Relaxed surfaces of ZrReSi (P4122)

Miller indices refer to the conventional cell with roughly a = 5.1 Å, c = 7.2 Å. A slab's termination, or an adsorbate's site, needn't be the most stable one. Unless it was free, the lattice is the bulk crystal's, which may come from another functional.

A (100) slab (12 Re, 12 Si and 12 Zr atoms), relaxed in r2SCAN with the first 12 atoms held:
36
Lattice="5.1265 0 0 0 7.3909 0 0 0 29.1112" pbc="T T F"
Si 1.218 0 12.627
Si 3.909 3.695 12.627
Re 0 1.848 13.938
Zr 1.295 4.619 13.895
Zr 3.832 6.467 13.895
Si 2.563 1.848 13.972
Re 1.252 0 15.19
Re 3.875 3.695 15.19
Re 0 5.543 16.442
Si 2.563 5.543 16.408
Zr 3.832 0.924 16.485
Zr 1.295 2.772 16.485
Si 3.96 3.866 7.624
Si 1.166 7.221 7.624
Re 0 1.848 8.745
Zr 1.37 4.52 8.679
Zr 3.757 6.567 8.679
Si 2.563 1.848 8.847
Re 1.247 0.009 10.096
Re 3.879 3.687 10.096
Si 2.563 5.543 11.22
Zr 3.839 0.926 11.329
Zr 1.287 2.769 11.329
Re 0 5.543 11.314
Si 1.247 0.029 17.749
Si 3.88 3.667 17.749
Si 2.563 1.848 19.047
Zr 1.285 4.631 18.971
Zr 3.841 6.455 18.971
Re 0 1.848 19.063
Re 1.271 0.02 20.37
Re 3.856 3.676 20.37
Zr 3.751 0.856 21.448
Zr 1.375 2.84 21.448
Re 0 5.543 21.438
Si 2.563 5.543 21.436

A (100) slab (24 Re, 24 Si and 24 Zr atoms), relaxed in r2SCAN:
72
Lattice="7.3909 0 0 0 10.2531 0 0 0 30.3796" pbc="T T F"
Si 7.212 3.936 7.636
Si 3.875 6.317 7.636
Zr 6.564 1.404 8.836
Zr 4.553 3.785 8.799
Re 1.848 5.127 8.753
Zr 6.534 6.469 8.799
Zr 4.523 8.849 8.836
Re 1.848 0 8.923
Si 1.849 2.59 8.897
Si 1.846 7.663 8.897
Re 3.697 1.275 9.992
Re 7.389 8.978 9.992
Re 0.019 3.89 10.127
Re 3.676 6.363 10.127
Re 5.543 0 11.259
Si 5.55 2.559 11.275
Si 5.536 7.694 11.275
Zr 0.933 1.299 11.368
Zr 2.764 3.851 11.382
Re 5.543 5.127 11.351
Zr 0.932 6.402 11.382
Zr 2.763 8.954 11.368
Si 3.725 1.228 12.604
Si 7.361 9.025 12.604
Si 7.369 3.901 12.664
Si 3.718 6.352 12.664
Re 1.848 0 13.901
Zr 6.46 1.291 13.892
Zr 4.625 3.831 13.909
Zr 6.461 6.422 13.909
Zr 4.626 8.963 13.892
Si 1.857 2.566 13.981
Re 1.848 5.127 13.951
Si 1.839 7.687 13.981
Re 3.693 1.25 15.179
Re 7.388 3.877 15.201
Re 3.698 6.376 15.201
Re 0.003 9.003 15.179
Re 5.543 0 16.429
Si 5.552 2.56 16.398
Si 5.534 7.693 16.398
Zr 0.93 1.295 16.471
Zr 2.765 3.836 16.488
Re 5.543 5.127 16.478
Zr 0.931 6.417 16.488
Zr 2.766 8.958 16.471
Si 3.673 1.226 17.715
Si 0.022 9.028 17.715
Si 0.03 3.899 17.775
Si 3.666 6.354 17.775
Re 1.848 0 19.028
Zr 6.459 1.276 18.998
Zr 4.628 3.828 19.011
Zr 6.458 6.426 19.011
Zr 4.627 8.978 18.998
Si 1.855 2.567 19.105
Re 1.848 5.127 19.121
Si 1.84 7.686 19.105
Re 3.715 1.236 20.253
Re 7.372 9.017 20.253
Re 0.002 3.852 20.388
Re 3.694 6.401 20.388
Si 5.545 2.536 21.482
Zr 2.868 3.722 21.543
Re 5.543 5.127 21.456
Zr 0.827 6.531 21.543
Si 5.542 7.717 21.482
Re 5.543 0 21.627
Zr 0.857 1.342 21.581
Zr 2.838 8.911 21.581
Si 3.516 1.19 22.743
Si 0.179 9.063 22.743

A (211) slab (20 Re, 20 Si and 20 Zr atoms), relaxed in r2SCAN with the first 18 atoms held:
60
Lattice="8.9949 0 0 -3.1512 9.862 0 0 0 25.8687" pbc="T T F"
Zr 7.57 0.199 11.039
Zr 5.979 5.097 11.027
Si -0.057 8.662 11.8
Re 1.518 3.779 11.879
Zr 6.052 2.417 12.658
Zr 4.461 7.343 12.692
Re -0.714 4.451 12.936
Re -1.518 6.88 12.924
Si 2.228 9.406 12.922
Si 0.057 1.998 13.004
Re 3.75 4.409 12.962
Si -2.342 9.316 12.976
Zr 3.058 1.499 13.217
Zr 1.497 6.462 13.228
Si 6.016 5.063 13.989
Re 7.591 0.181 14.069
Zr -0.021 8.68 14.848
Zr 1.539 3.745 14.882
Re 1.555 1.244 7.803
Si 6.012 2.504 7.877
Zr 2.978 9.611 8.297
Zr 4.531 4.796 8.36
Re 3.828 1.755 8.605
Re 8.243 1.778 8.64
Re 7.493 4.256 8.625
Si 2.205 6.578 8.604
Si 6.714 6.53 8.741
Si 5.853 9.288 8.725
Zr 1.484 3.769 8.923
Zr -0.221 8.761 8.864
Re 4.452 7.407 9.612
Zr 0.018 6.045 10.452
Zr 1.561 1.096 10.556
Re 4.53 0.623 10.686
Si -0.794 3.162 10.719
Re 2.211 8.069 10.704
Si 3.783 3.085 10.761
Si 2.996 5.641 10.85
Re -2.312 8.024 10.763
Re 0.846 0.802 15.146
Si 3.713 5.744 15.145
Si -0.64 5.872 15.074
Re 5.392 0.858 15.169
Re 4.548 3.319 15.206
Si 2.984 8.25 15.167
Zr 7.578 2.885 15.353
Zr 5.998 7.751 15.361
Si 3.1 1.463 16.074
Re 1.542 6.457 16.333
Zr 7.654 0.146 17.095
Si -0.033 4.674 17.15
Zr 6.07 5.17 17.073
Si 0.82 2.26 17.242
Re -0.759 7.231 17.238
Si 5.659 2.274 17.349
Re 3.831 7.123 17.254
Re -1.483 9.599 17.286
Zr 3.095 4.161 17.444
Zr 1.483 9.266 17.476
Si 5.964 7.795 18.15

A (111) slab (16 Re, 16 Si and 16 Zr atoms), relaxed in r2SCAN with the first 18 atoms held:
48
Lattice="7.25 0 0 3.625 8.232 0 0 0 27.6523" pbc="T T F"
Zr 3.625 6.721 11.585
Re 6.365 1.394 11.956
Re 8.135 5.492 11.994
Zr 5.419 4.273 12.382
Re 8.135 3.053 12.77
Re 6.365 7.151 12.808
Zr 3.625 1.824 13.179
Si 0.951 0.607 13.562
Si 2.674 4.683 13.643
Zr 9.081 7.591 14.009
Si 6.299 2.266 14.376
Si 4.576 6.342 14.457
Zr 7.25 5.125 14.84
Re 4.51 3.896 15.249
Re 6.365 8.03 15.211
Zr 1.794 2.676 15.637
Re 4.51 1.457 16.025
Re 2.74 5.555 16.062
Zr 5.304 2.611 7.723
Si 0.922 1.392 8.146
Si 6.455 5.618 8.131
Zr 3.486 0.179 8.415
Re 2.749 2.862 8.761
Re 4.471 7.153 8.819
Zr 9.072 5.881 9.212
Re 6.245 0.486 9.395
Re 4.483 4.674 9.463
Zr 7.235 3.45 9.911
Si 4.623 2.256 10.358
Si 6.228 6.254 10.465
Zr 1.785 0.894 10.798
Si 2.701 3.848 11.132
Si 8.199 7.952 11.213
Zr 7.261 0.209 16.423
Si 8.184 7.21 16.799
Si 6.307 3.108 16.876
Zr 5.461 6 17.215
Si 2.626 0.643 17.547
Si 8.211 4.713 17.671
Zr 3.582 3.525 18.263
Re 8.097 2.263 18.518
Re 9.956 6.467 18.513
Zr 5.435 1.06 18.768
Re 6.349 4.006 19.173
Re 4.533 8.003 19.202
Zr 7.239 6.749 19.584
Si 2.82 1.291 19.859
Si 4.659 5.611 19.874

A (001) slab (8 Re, 8 Si and 8 Zr atoms), relaxed in r2SCAN with the first 9 atoms held:
24
Lattice="5.1265 0 0 0 5.1265 0 0 0 28.858" pbc="T T F"
Si 2.563 1.218 12.119
Re 0 1.252 12.119
Zr 1.295 3.832 13.043
Re 3.875 0 13.967
Si 3.909 2.563 13.967
Zr 1.295 1.295 14.891
Re 0 3.875 15.815
Si 2.563 3.909 15.815
Zr 3.832 1.295 16.739
Zr 1.291 1.433 7.764
Re 0.019 3.802 8.457
Si 2.683 3.822 8.491
Zr 3.851 1.296 9.426
Re 1.261 0.008 10.193
Si 1.263 2.586 10.327
Zr 3.824 3.816 11.228
Si 1.191 2.546 17.659
Re 1.267 5.116 17.665
Zr 3.819 3.85 18.585
Si 2.524 1.233 19.481
Re 5.113 1.252 19.545
Zr 1.255 3.785 20.397
Re 3.858 0.006 21.195
Si 3.879 2.641 21.268
